Relaxed point defects in Zr5Ga3 (P63/mcm)

Each is one defect in a periodic cell, named by the atoms that it adds and removes. Nearby atoms may have rearranged, and its site needn't be the most stable one. Unless it was free, the lattice is the bulk crystal's, which may come from another functional.

One interstitial He atom (Ga6HeZr10, net moment 2.2 μB), relaxed in r2SCAN with the lattice free:
17
Lattice="0 0 -5.7667 -8.1524 0 0 -4.0762 7.0602 0" pbc="T T T"
Zr -1.043 1.751 -4.341
Ga -6.59 2.702 -4.304
Ga -2.514 4.298 -4.304
Zr -5.12 5.249 -4.341
Zr -10.187 7.03 -4.341
Ga -7.246 7.03 -4.304
Zr -4.091 2.323 -2.857
Zr -8.168 4.677 -2.857
He -4.091 7.03 -1.618
Zr -7.108 1.804 -1.396
Ga -1.574 2.67 -1.436
Ga -5.65 4.33 -1.436
Zr -3.032 5.195 -1.396
Ga -9.126 7.03 -1.436
Zr -6.21 7.03 -1.396
Zr -4.091 2.323 0
Zr -8.168 4.677 0
